Relaxed crystal structures

Ta2CN (I41/amd), relaxed in r2SCAN:
{"group": "I4_1/amd", "origin": 1, "cell": {"a": 4.427, "c": 8.906}, "sites": [["C", "4a", 0, 0, 0], ["N", "4b", 0, 0, 0.5], ["Ta", "8e", 0, 0, 0.2413]]}

MgTa5N6 (P63/mmc), relaxed in r2SCAN:
{"group": "P6_3/mmc", "cell": {"a": 2.959, "c": 33.521}, "sites": [["Mg", "2a", 0, 0, 0], ["Ta", "2d", "1/3", "2/3", 0.75], ["Ta", "4f", "1/3", "2/3", 0.5781], ["Ta", "4f", "1/3", "2/3", 0.6641], ["N", "4f", "1/3", "2/3", 0.0399], ["N", "4f", "1/3", "2/3", 0.1222], ["N", "4f", "1/3", "2/3", 0.2072]]}

Ta13ZnC14 (R-3), relaxed in r2SCAN:
{"group": "R-3", "cell": {"a": 8.347, "c": 15.451}, "sites": [["Zn", "3a", 0, 0, 0], ["Ta", "3b", 0, 0, 0.5], ["Ta", "18f", 0.1822, 0.235, 0.1635], ["Ta", "18f", 0.2824, 0.857, -0.0014], ["C", "18f", 0.2429, 0.05, 0.0837], ["C", "18f", 0.3818, 0.4773, 0.0838], ["C", "6c", 0, 0, 0.25]]}

Ta17C9N10 (C2/m), relaxed in r2SCAN:
{"group": "C2/m", "cell": {"a": 18.145, "b": 4.374, "c": 11.219, "beta": 115.16}, "sites": [["Ta", "2a", 0, 0, 0], ["Ta", "4i", 0.1332, 0.5, 0.0618], ["Ta", "4i", 0.263, 0, 0.1093], ["Ta", "4i", 0.3917, 0.5, 0.1649], ["Ta", "4i", 0.5284, 0, 0.2076], ["Ta", "4i", 0.783, 0, 0.3083], ["Ta", "4i", 0.9267, 0.5, 0.3709], ["Ta", "4i", 0.056, 0, 0.4249], ["Ta", "4i", 0.1823, 0.5, 0.4655], ["C", "2b", 0, 0.5, 0], ["C", "4i", 0.261, 0.5, 0.1007], ["C", "4i", 0.3952, 0, 0.1553], ["C", "4i", 0.9191, 0, 0.3708], ["C", "4i", 0.0551, 0.5, 0.4194], ["N", "4i", 0.1295, 0, 0.048], ["N", "4i", 0.5238, 0.5, 0.2078], ["N", "4i", 0.6582, 0, 0.2654], ["N", "4i", 0.792, 0.5, 0.3202], ["N", "4i", 0.1871, 0, 0.4769]]}

Ta5W2C5 (I4/mmm), relaxed in r2SCAN:
{"group": "I4/mmm", "cell": {"a": 3.171, "c": 28.686}, "sites": [["Ta", "2a", 0, 0, 0], ["Ta", "4e", 0, 0, 0.4216], ["Ta", "4e", 0, 0, 0.1544], ["W", "4e", 0, 0, 0.2747], ["C", "2b", 0, 0, 0.5], ["C", "4e", 0, 0, 0.0774], ["C", "4e", 0, 0, 0.3468]]}

Ta5W2C5 (P4/nmm), relaxed in r2SCAN:
{"group": "P4/nmm", "origin": 1, "cell": {"a": 3.16, "c": 28.741}, "sites": [["Ta", "2c", 0, 0.5, 0.04], ["Ta", "2c", 0, 0.5, 0.8836], ["Ta", "2c", 0, 0.5, 0.1922], ["Ta", "2c", 0, 0.5, 0.7273], ["Ta", "2c", 0, 0.5, 0.3502], ["W", "2c", 0, 0.5, 0.5804], ["W", "2c", 0, 0.5, 0.4712], ["C", "2c", 0, 0.5, 0.9618], ["C", "2c", 0, 0.5, 0.1163], ["C", "2c", 0, 0.5, 0.8055], ["C", "2c", 0, 0.5, 0.2717], ["C", "2c", 0, 0.5, 0.6533]]}

Ta5Mo2C5 (I4/mmm), relaxed in r2SCAN:
{"group": "I4/mmm", "cell": {"a": 3.166, "c": 28.679}, "sites": [["Ta", "2a", 0, 0, 0], ["Ta", "4e", 0, 0, 0.4217], ["Ta", "4e", 0, 0, 0.1541], ["Mo", "4e", 0, 0, 0.2743], ["C", "2b", 0, 0, 0.5], ["C", "4e", 0, 0, 0.0774], ["C", "4e", 0, 0, 0.3464]]}

Ta5Cr2C5 (I4/mmm), relaxed in r2SCAN:
{"group": "I4/mmm", "cell": {"a": 3.142, "c": 27.977}, "sites": [["Ta", "2a", 0, 0, 0], ["Ta", "4e", 0, 0, 0.4202], ["Ta", "4e", 0, 0, 0.1579], ["Cr", "4e", 0, 0, 0.2709], ["C", "2b", 0, 0, 0.5], ["C", "4e", 0, 0, 0.0799], ["C", "4e", 0, 0, 0.3417]]}

Ta5Cr2C5 (I4/mmm), no spin, relaxed in r2SCAN:
{"group": "I4/mmm", "cell": {"a": 3.132, "c": 27.625}, "sites": [["Ta", "2a", 0, 0, 0], ["Ta", "4e", 0, 0, 0.4188], ["Ta", "4e", 0, 0, 0.1615], ["Cr", "4e", 0, 0, 0.2697], ["C", "2b", 0, 0, 0.5], ["C", "4e", 0, 0, 0.0812], ["C", "4e", 0, 0, 0.3398]]}

Ta5WCrC5 (Cmmm), relaxed in r2SCAN:
{"group": "Cmmm", "cell": {"a": 4.463, "b": 28.296, "c": 4.456}, "sites": [["Ta", "2a", 0, 0, 0], ["Ta", "2c", 0.5, 0, 0.5], ["Ta", "4i", 0, 0.4209, 0], ["Ta", "4j", 0, 0.0792, 0.5], ["Ta", "4i", 0, 0.1566, 0], ["Ta", "4j", 0, 0.343, 0.5], ["Cr", "4i", 0, 0.2726, 0], ["W", "4j", 0, 0.2275, 0.5], ["C", "2b", 0.5, 0, 0], ["C", "2d", 0, 0, 0.5], ["C", "4i", 0, 0.0789, 0], ["C", "4j", 0, 0.4211, 0.5], ["C", "4i", 0, 0.3429, 0], ["C", "4j", 0, 0.1548, 0.5]]}

Ta5WCrC5 (P4/nmm), relaxed in r2SCAN:
{"group": "P4/nmm", "origin": 1, "cell": {"a": 3.157, "c": 28.418}, "sites": [["Cr", "2c", 0, 0.5, 0.0203], ["W", "2c", 0, 0.5, 0.4749], ["Ta", "2c", 0, 0.5, 0.1686], ["Ta", "2c", 0, 0.5, 0.3264], ["Ta", "2c", 0, 0.5, 0.9076], ["Ta", "2c", 0, 0.5, 0.7542], ["Ta", "2c", 0, 0.5, 0.5962], ["C", "2c", 0, 0.5, 0.0906], ["C", "2c", 0, 0.5, 0.2474], ["C", "2c", 0, 0.5, 0.4016], ["C", "2c", 0, 0.5, 0.8318], ["C", "2c", 0, 0.5, 0.6748]]}

Ta5WCrC5 (Cm), relaxed in r2SCAN:
{"group": "Cm", "cell": {"a": 9.683, "b": 4.416, "c": 6.904, "beta": 98}, "sites": [["Cr", "2a", 0, 0, 0], ["W", "2a", 0.1414, 0, 0.4126], ["Ta", "2a", 0.7237, 0, 0.1375], ["Ta", "2a", 0.43, 0, 0.2892], ["Ta", "2a", 0.8613, 0, 0.5743], ["Ta", "2a", 0.5699, 0, 0.6976], ["Ta", "2a", 0.2726, 0, 0.8466], ["C", "2a", 0.2136, 0, 0.1381], ["C", "2a", 0.9302, 0, 0.2744], ["C", "2a", 0.3538, 0, 0.5631], ["C", "2a", 0.0676, 0, 0.7136], ["C", "2a", 0.7876, 0, 0.8575]]}

Ta5WCrC5 (I4mm), relaxed in r2SCAN:
{"group": "I4mm", "cell": {"a": 3.15, "c": 28.153}, "sites": [["Ta", "2a", 0, 0, 0], ["Ta", "2a", 0, 0, 0.158], ["Ta", "2a", 0, 0, 0.4205], ["Ta", "2a", 0, 0, 0.5798], ["Ta", "2a", 0, 0, 0.8421], ["Cr", "2a", 0, 0, 0.2744], ["W", "2a", 0, 0, 0.7304], ["C", "2a", 0, 0, 0.0792], ["C", "2a", 0, 0, 0.3433], ["C", "2a", 0, 0, 0.5001], ["C", "2a", 0, 0, 0.6568], ["C", "2a", 0, 0, 0.9207]]}
